Relaxed structures: Ti3Sn on amorphous HfO2

The learned potential PET-MAD made the oxide and the electrode by melting and quenching. DFT then relaxed the atoms toward forces of 0.1 eV/Å.

A periodic stack of oxide and electrode (Hf42O84Sn15Ti46), relaxed in r2SCAN:
187
Lattice="10.5 0 0 0 10.5 0 0 0 25.705" pbc="T T T"
O 9.609 10.471 -0.001
Hf 2.848 1.922 0.125
O 3.534 3.861 0.126
O 1.429 5.932 0.445
Hf 6.293 2.856 0.537
O 8.238 3.454 0.596
Hf 5.235 10.315 0.827
O 4.111 8.598 0.92
O 3.938 6.184 1.026
Hf 5.794 6.958 0.997
O 6.827 8.934 1.113
O 9.688 5.374 1.237
O 1.485 8.433 1.233
O 4.624 1.752 1.331
O 9.476 8.13 1.396
Hf 10.334 3.522 1.631
O 2.282 0.332 1.667
Hf 0.023 9.918 1.7
O 1.946 2.97 1.805
O 7.418 6.078 1.819
O 5.457 4.122 2.072
Hf 0.401 6.737 2.14
O 10.277 1.472 2.214
Hf 3.489 4.513 2.193
O 7.001 2.106 2.624
Hf 7.868 8.154 2.847
O 5.024 10.2 2.811
Hf 3.094 9.139 2.906
O 8.75 10.034 2.869
O 5.791 7.528 2.984
O 0.88 4.835 3.058
Hf 7.146 4.358 3.232
Hf 1.9 1.533 3.319
O 2.149 7.301 3.339
O 9.035 3.523 3.491
O 3.483 2.914 3.725
O 1.006 9.822 3.677
Hf 8.714 1.356 3.756
Hf 5.318 1.566 3.822
O 9.477 7.16 3.751
O 4.132 5.601 3.978
O 3.249 0.344 4.242
O 0.483 2.156 4.537
O 7.271 5.863 4.522
O 5.951 3.507 4.608
O 6.927 0.81 4.808
O 3.936 8.395 4.939
O 7.308 8.477 4.86
Hf 0.357 4.066 4.959
Hf 5.665 7.063 4.997
Hf 2.595 6.789 5.279
O 9.324 0.361 5.44
Hf 4.134 3.947 5.5
O 2.141 4.849 5.471
Hf 8.795 6.845 5.694
O 0.768 7.471 5.7
Hf 0.325 9.45 5.654
O 4.447 1.81 5.928
O 9.463 4.969 6.013
Hf 3.832 10.322 6.21
Hf 7.599 10.052 6.342
O 4.535 5.85 6.386
O 9.143 8.631 6.631
O 1.806 10.089 6.723
O 5.657 9.765 6.832
O 6.979 6.823 6.854
Sn 1.362 2.771 7.62
Ti 9.463 4.151 7.857
Ti 5.982 5.276 7.899
Ti 4.242 2.342 7.965
Sn 7.106 2.548 8.215
Ti 3.211 4.998 8.402
Ti 2.251 0.279 8.704
Ti 7.733 7.273 8.656
Sn 3.45 7.904 8.734
Ti 5.204 0.006 8.765
Ti 9.78 1.648 9.322
Sn 10.401 6.245 9.398
Sn 8.121 9.917 9.526
Ti 7.889 4.698 10.028
Ti 0.333 8.96 10.119
Ti 0.883 3.626 10.204
Ti 4.98 3.893 10.255
Ti 5.75 6.482 10.473
Ti 3.955 1.358 11.043
Ti 6.702 1.541 10.967
Ti 2.907 9.436 11.016
Ti 2.363 6.551 11.136
Ti 5.885 9.151 11.06
Ti 0.987 0.895 11.421
Ti 8.418 7.355 11.371
Sn 9.159 2.738 11.841
Ti 2.572 3.627 12.235
Ti 10.362 5.531 12.302
Ti 8.329 10.005 12.461
Ti 7.419 4.986 12.582
Ti 0.971 8.449 12.664
Ti 5.174 2.864 13.012
Sn 4.465 5.696 13.033
Ti 5.721 0.193 13.237
Ti 3.681 8.418 13.271
Ti 6.685 7.731 13.474
Ti 2.849 1.194 13.732
Ti 0.566 3.122 13.943
Sn 10.481 0.257 14.224
Ti 7.766 2.153 14.342
Ti 1.569 6.187 14.256
Ti 9.535 7.708 14.265
Ti 9.102 4.829 14.927
Ti 3.246 3.739 14.955
Ti 6.239 4.533 14.95
Ti 7.688 9.797 15.274
Ti 1.824 8.616 15.451
Ti 4.662 7.207 15.599
Ti 5.24 2.043 15.674
Sn 4.236 9.974 15.653
Sn 7.494 6.888 16.173
Ti 9.81 2.074 16.417
Sn 0.865 4.3 16.538
Ti 2.106 1.32 16.652
Ti 10.282 7.026 17.049
Sn 10.297 9.869 17.07
Ti 7.474 3.827 17.286
Sn 7.347 1.103 17.437
Sn 4.662 4.391 17.367
Sn 2.594 6.606 17.392
Ti 5.979 9.161 17.687
O 2.531 1.102 18.585
O 9.946 6.933 18.92
O 6.946 8.129 18.97
O 7.525 4.548 19.051
Hf 0.961 2.286 19.34
O 5.114 10.02 19.372
Hf 8.008 6.443 19.583
O 1.558 4.097 19.843
O 9.715 2.1 20.073
Hf 3.755 0.761 20.225
O 4.371 2.695 20.282
Hf 0.888 6.062 20.252
Hf 6.018 4.054 20.471
Hf 6.729 9.407 20.535
O 8.749 10.107 20.723
O 9.462 5.47 20.782
O 6.508 5.907 20.974
O 2.029 1.78 21.101
O 2.876 6.05 21.066
O 8.064 7.823 21.299
O 2.952 9.4 21.345
O 6.556 0.744 21.53
Hf 8.518 1.478 21.519
O 7.559 3.293 21.536
Hf 2.809 3.714 21.522
O 0.707 7.641 21.466
O 5.444 8.274 21.636
Hf 9.796 8.866 21.963
O 4.697 4.327 22.126
Hf 3.583 7.555 22.159
O 0.927 4.677 22.315
O 4.174 0.891 22.369
Hf 9.19 4.481 22.432
O 0.39 10.435 22.737
O 9.737 2.59 22.841
Hf 6.841 7.209 22.923
Hf 2.555 10.433 23.084
O 7.63 5.387 23.373
O 8.3 0.588 23.515
Hf 5.867 0.851 23.498
O 2.755 3.279 23.577
O 5.014 6.655 23.584
O 8.927 8.294 23.65
O 2.784 8.576 23.859
O 6.281 9.353 23.92
O 2.794 5.977 24.014
Hf 4.59 4.635 24.095
Hf 10.207 1.242 24.236
O 5.684 2.764 24.272
Hf 1.316 4.638 24.336
O 9.867 5.186 24.282
O 1.615 0.784 24.704
O 4.107 0.466 24.854
Hf 7.952 9.366 25.046
O 7.239 7.25 25.129
O 0.5 2.956 25.415
O 6.115 4.949 25.518
Hf 8.207 5.434 25.484
O 6.757 0.818 25.627
Hf 2.708 7.401 25.588

A periodic stack of oxide and electrode (Hf42O84Sn15Ti46), relaxed in r2SCAN:
187
Lattice="10.5 0 0 0 10.5 0 0 0 24.9648" pbc="T T T"
O 9.52 10.368 0.045
O 10.318 2.211 0.214
Hf 7.146 3.873 0.202
O 4.141 9.77 0.236
O 6.84 9.296 0.325
Hf 1.041 0.371 0.445
Hf 0.602 4.238 0.39
O 8.99 7.585 0.512
Hf 4.478 5.912 0.625
O 6.651 5.768 0.687
O 2.918 7.372 0.749
O 5.244 1.636 1.102
Hf 3.571 2.985 1.115
Hf 0.679 7.628 1.163
Hf 7.287 7.49 1.7
O 5.232 7.458 1.762
O 1.792 3.453 1.943
O 1.877 9.413 1.976
Hf 9.257 1.915 2.121
O 7.403 3.127 2.104
O 9.878 3.923 2.11
Hf 3.878 8.885 2.142
O 4.312 4.725 2.155
O 0.444 0.84 2.391
O 0.677 6.174 2.489
O 10.074 8.539 2.74
O 7.785 0.692 2.905
Hf 5.902 1.696 3.059
O 3.95 2.482 3.133
O 4.727 10.396 3.111
O 7.933 6.167 3.238
O 7.005 8.571 3.347
Hf 0.8 3.962 3.712
Hf 1.003 9.87 3.87
O 9.548 2.572 4.019
Hf 4.198 4.306 4.14
Hf 9.981 7.014 4.08
O 3.49 8.36 4.058
O 6.111 3.447 4.246
Hf 8.113 4.141 4.175
O 2.359 5.161 4.407
Hf 7.798 9.982 4.614
O 9.93 5.089 4.682
O 9.862 0.05 4.771
O 4.771 6.162 4.837
O 6.112 0.811 4.931
Hf 6.652 7.019 4.902
O 1.065 7.944 4.905
O 2.408 0.272 5.035
Hf 4.352 9.982 5.2
O 1.127 2.735 5.329
O 8.609 8.039 5.261
Hf 2.84 6.96 5.499
O 7.435 5.332 5.689
O 6.082 8.856 5.707
O 7.99 2.772 5.832
O 4.126 3.331 5.975
Hf 9.736 1.701 6.062
Hf 6.055 2.397 6.447
O 8.221 0.075 6.617
Hf 2.526 1.936 6.627
O 4.325 0.888 6.738
O 3.62 8.505 6.684
Ti 8.256 8.465 7.195
O 0.782 1.171 7.334
Ti 4.383 4.7 7.492
Ti 5.505 7.905 7.488
Ti 7.101 5.568 7.614
Sn 1.663 5.073 7.752
Ti 7.683 0.287 8.557
Ti 4.843 0.99 8.69
Ti 9.845 6.113 8.844
Ti 3.187 8.471 8.791
Sn 8.864 3.052 8.859
Sn 10.029 9.023 9.175
Ti 0.778 1.189 9.288
Ti 5.862 3.445 9.3
Ti 7.658 7.511 9.615
Ti 5.067 6.241 9.677
Ti 3.019 3.323 9.882
Ti 5.689 9.165 9.885
Ti 7.827 5.083 10.425
Sn 1.899 6.335 10.439
Ti 3.319 0.254 10.553
Sn 6.63 1.27 10.852
Ti 0.242 4.051 10.914
Ti 1.361 9.316 11.162
Ti 9.747 6.895 11.565
Ti 3.804 7.89 11.622
Ti 8.384 9.64 11.557
Ti 9.264 1.763 11.725
Ti 1.686 1.903 11.861
Ti 6.813 7.341 12.143
Sn 5.395 4.91 12.233
Ti 4.373 2.247 12.277
Ti 2.512 4.527 12.587
Sn 5.555 9.856 12.793
Sn 8.657 4.334 12.892
Ti 1.651 7.491 13.28
Ti 0.147 10.207 13.281
Ti 2.782 10.096 13.353
Ti 6.856 2.158 13.533
Ti 0.239 2.448 13.98
Sn 8.944 8.098 14.011
Ti 4.568 7.144 14.078
Ti 10.474 5.64 14.417
Ti 7.124 5.953 14.843
Ti 8.766 0.506 14.873
Sn 3.021 2.167 14.855
Ti 5.154 4.013 14.964
Sn 2.533 5.346 15.24
Ti 6.443 8.96 15.348
Ti 8.7 3.33 15.497
Ti 1.011 0.286 15.911
Sn 3.668 9.306 15.946
Ti 1.136 7.901 16.079
Sn 6.518 1.511 16.299
Ti 4.819 6.211 16.614
Ti 0.885 3.157 16.748
Ti 9.159 8.993 16.679
Sn 9.554 5.606 17.032
Ti 6.886 4.33 17.235
Ti 3.597 3.71 17.324
Sn 7.067 7.336 17.574
Ti 9.152 1.294 17.657
O 0.701 1.263 17.797
O 1.844 7.531 17.892
O 3.635 5.501 18.44
O 9.29 9.832 18.476
O 4.13 2.286 18.56
O 1.713 3.636 18.552
Hf 1.625 5.765 18.816
Hf 0.77 9.01 18.83
Hf 2.349 1.578 19.199
O 6.479 3.893 19.192
Hf 6.023 1.777 19.268
O 8.102 1.482 19.406
Hf 5.431 5.763 19.362
O 2.533 9.931 19.42
O 9.357 4.3 19.801
Hf 8.899 6.57 19.853
O 0.33 7.277 19.894
O 6.079 10.364 20.082
O 4.863 7.626 20.379
Hf 8.384 10.123 20.371
O 8.044 8.233 20.593
Hf 4.328 9.621 20.744
O 10.434 9.874 20.729
O 3.747 1.16 20.795
O 1.779 5.182 20.829
O 7.048 5.862 20.777
O 1.364 2.127 20.909
Hf 7.748 3.915 21.013
O 6.295 2.486 21.226
Hf 0.282 3.843 21.2
O 4.636 5.192 21.66
O 9.403 5.539 21.798
O 9.175 2.725 21.978
Hf 5.814 6.957 22.112
Hf 0.841 9.046 22.306
O 2.814 9.844 22.337
Hf 2.587 1.458 22.536
O 3.21 3.355 22.52
O 2.124 7.365 22.537
O 8.266 10.459 22.535
O 5.126 8.922 22.617
Hf 5.197 3.338 22.655
Hf 2.62 5.333 22.715
O 6.99 4.345 22.989
O 9.839 8.035 23.006
O 0.676 0.653 23.13
O 0.868 4.139 23.139
O 4.712 1.378 23.233
O 7.403 7.253 23.339
Hf 9.241 1.51 23.526
Hf 9.123 6.133 23.631
O 4.41 6.635 23.65
Hf 3.382 8.439 23.85
Hf 8.36 9.024 24.019
O 7.421 1.829 24.471
O 1.388 9.051 24.456
Hf 5.725 0.426 24.624
O 5.091 3.863 24.71
O 9.014 4.391 24.654
O 0.427 6.181 24.697
O 2.506 1.649 24.837
O 2.73 4.731 24.877

A periodic stack of oxide and electrode (Hf42O84Sn15Ti46), relaxed in r2SCAN:
187
Lattice="10.5 0 0 0 10.5 0 0 0 25.693" pbc="T T T"
Hf 5.917 1.583 0.051
Hf 3.541 3.922 0.172
Hf 8.501 4.459 0.171
Hf 8.75 9.174 0.177
Hf 5.802 6.607 0.307
O 10.153 7.768 0.641
O 2.058 0.115 0.676
O 4.59 0.192 0.848
O 1.879 4.996 0.852
O 7.078 8.339 0.864
O 2.183 7.747 1.146
O 5.156 3.044 1.282
O 4.586 8.141 1.331
O 7.318 5.668 1.353
O 7.138 0.589 1.473
O 9.894 5.009 1.619
O 0.324 2.179 1.734
O 4.397 5.558 1.702
O 8.208 3.161 1.784
O 9.672 9.875 1.959
O 2.857 2.938 2.1
Hf 8.95 1.362 2.191
Hf 5.984 9.482 2.242
Hf 2.94 0.764 2.394
Hf 0.982 4.098 2.497
Hf 0.324 8.237 2.539
Hf 3.513 7.116 2.775
Hf 8.346 5.223 3.146
O 1.883 9.575 3.083
Hf 4.702 3.92 3.159
O 1.553 6.395 3.239
O 9.399 7.016 3.392
O 4.457 10.362 3.385
O 6.46 4.506 3.707
O 5.272 7.835 3.663
O 7.197 9.589 3.832
O 9.749 4.015 4.062
O 2.095 1.277 4.172
O 8.989 1.251 4.171
O 4.058 5.598 4.278
O 1.911 4.118 4.383
O 10.431 8.922 4.633
O 4.343 2.748 4.804
O 2.905 7.934 4.834
O 7.757 6.227 4.992
Hf 1.541 9.989 5.105
Hf 2.131 6.026 5.245
Hf 4.681 9.177 5.171
Hf 7.752 0.1 5.393
Hf 5.827 5.998 5.437
Hf 9.263 7.484 5.495
Hf 9.649 2.693 5.604
O 5.791 0.353 5.71
Hf 2.405 2.593 5.659
O 0.606 1.132 6.089
O 0.418 6.523 6.162
O 7.741 2.07 6.265
O 5.968 4.196 6.349
O 5.632 7.874 6.325
O 3.179 10.024 6.297
O 8.426 9.087 6.46
Hf 5.541 2.237 6.567
O 0.799 3.468 6.674
O 3.564 1.914 7.249
Sn 3.321 5.641 7.867
Ti 0.445 1.753 8.12
Ti 10.277 4.353 8.109
Ti 8.247 2.477 8.227
Ti 6.093 4.676 8.209
Ti 0.564 6.917 8.186
Ti 5.629 7.39 8.249
Sn 8.331 6.302 8.343
Ti 3.491 10.483 8.294
Ti 8.605 8.995 8.462
Sn 6.44 0.177 8.832
Sn 0.851 9.552 8.877
Ti 3.349 2.775 9.072
Ti 5.908 2.617 10.033
Ti 2.727 7.678 9.952
Ti 1.801 4.831 10.079
Ti 9.247 0.792 10.198
Ti 7.882 4.31 10.323
Ti 4.572 5.261 10.423
Ti 5.137 8.854 10.383
Ti 10.37 3.118 10.512
Ti 1.639 1.061 10.755
Ti 9.955 5.981 10.823
Ti 7.093 7.025 10.769
Ti 4.205 0.645 11.001
Ti 9.884 8.744 11.182
Ti 7.318 10.231 11.601
Ti 3.31 3.216 11.735
Ti 2.429 9.21 12.308
Ti 2.029 6.024 12.404
Ti 8.492 2.606 12.529
Ti 6.426 4.863 12.535
Sn 4.644 7.186 12.537
Ti 5.704 2.172 12.899
Ti 10.228 0.4 12.964
Ti 0.961 3.515 13.029
Ti 7.737 8.05 13.126
Ti 2.894 1.247 13.38
Ti 9.103 5.266 13.488
Ti 5.096 9.961 13.474
Sn 0.2 7.835 13.731
Ti 7.591 0.605 14.336
Ti 3.988 4.401 14.295
Ti 7.095 3.537 14.71
Ti 2.934 7.484 14.703
Ti 9.796 2.658 14.93
Ti 1.22 5.397 15.004
Sn 6.312 6.283 15.079
Ti 4.999 1.668 15.513
Ti 8.531 7.921 15.524
Sn 2.092 2.743 15.789
Sn 2.948 10.044 15.809
Sn 9.896 10.399 16.104
Sn 6.081 9.469 16.4
Sn 9.319 5.044 16.53
Ti 0.482 7.532 16.656
Sn 7.63 1.856 17
Sn 5.525 4.179 16.986
Sn 3.166 6.098 17.023
Ti 10.417 2.41 17.856
Ti 1.857 4.171 18.512
Hf 0.973 9.834 18.489
O 0.425 7.879 18.627
O 1.298 1.43 19.08
O 2.927 9.67 19.117
Hf 4.839 8.864 19.329
O 3.343 3.202 19.394
O 5.085 0.444 19.498
O 10.026 3.092 19.675
O 8.612 5.715 19.741
O 1.328 5.292 19.847
O 5.236 6.755 19.793
O 6.899 8.804 19.774
Hf 3.196 1.168 19.884
Hf 4.625 4.736 19.854
O 10.107 10.269 19.938
O 6.342 3.592 19.992
O 8.106 1.479 20.334
Hf 0.1 6.735 20.322
Hf 7.134 6.92 20.544
Hf 8.324 3.857 20.585
Hf 6.164 1.637 20.793
Hf 8.404 9.859 20.9
Hf 0.076 1.603 21.023
O 8.935 7.865 21.242
O 2 0.443 21.409
O 1.258 7.964 21.386
O 4.212 1.783 21.578
O 4.18 8.92 21.581
O 6.656 10.452 21.814
O 4.686 4.7 21.853
O 7.406 5.248 21.96
O 10.093 5.649 22.099
O 1.474 2.806 22.17
O 9.376 3.004 22.169
O 9.385 0.421 22.389
O 6.709 7.68 22.427
O 6.83 2.651 22.486
Hf 2.292 9.167 22.457
Hf 5.605 9.268 23.084
Hf 2.947 1.697 23.207
Hf 8.578 6.692 23.2
Hf 0.45 4.226 23.261
Hf 5.931 4.332 23.318
Hf 8.372 1.714 23.634
O 1.372 0.434 23.805
O 3.823 10.278 23.784
O 1.878 5.359 23.973
O 8.877 8.405 24.07
O 6.764 0.335 24.339
O 2.064 8.165 24.281
O 4.572 2.611 24.351
O 7.209 5.744 24.495
O 9.899 2.987 24.639
O 9.822 5.651 24.631
O 5.029 8.082 24.64
O 2.111 2.744 24.865
O 7.25 3.041 24.939
O 4.775 5.192 24.87
O 9.279 0.654 25.365
Hf 0.715 1.367 25.443
Hf 1.146 6.577 25.387
Hf 3.383 9.099 25.588
